Relaxed surfaces of C3Nb4Al2 (P63/mmc)

Miller indices refer to the conventional cell with roughly a = 3.1 Å, c = 29.4 Å. A slab's termination, or an adsorbate's site, needn't be the most stable one. Unless it was free, the lattice is the bulk crystal's, which may come from another functional.

A (0001) slab (4 Al, 6 C and 8 Nb atoms), relaxed in r2SCAN with the first 12 atoms held:
18
Lattice="3.1325 0 0 -1.5662 2.7128 0 0 0 41.6847" pbc="T T F"
Nb 0 1.809 12.129
C 0 0 13.469
Nb 1.566 0.904 14.808
C 0 1.809 16.113
Nb 0 0 17.295
Al 1.566 0.904 19.547
Al 1.566 0.904 22.137
Nb 0 0 24.389
C 0 1.809 25.572
Nb 1.566 0.904 26.877
C 0 0 28.216
Nb 0 1.809 29.555
Al 0 1.809 7.395
Nb 0 0 9.64
C 1.566 0.904 10.833
C 1.566 0.904 30.852
Nb 0 0 32.045
Al 0 1.809 34.29
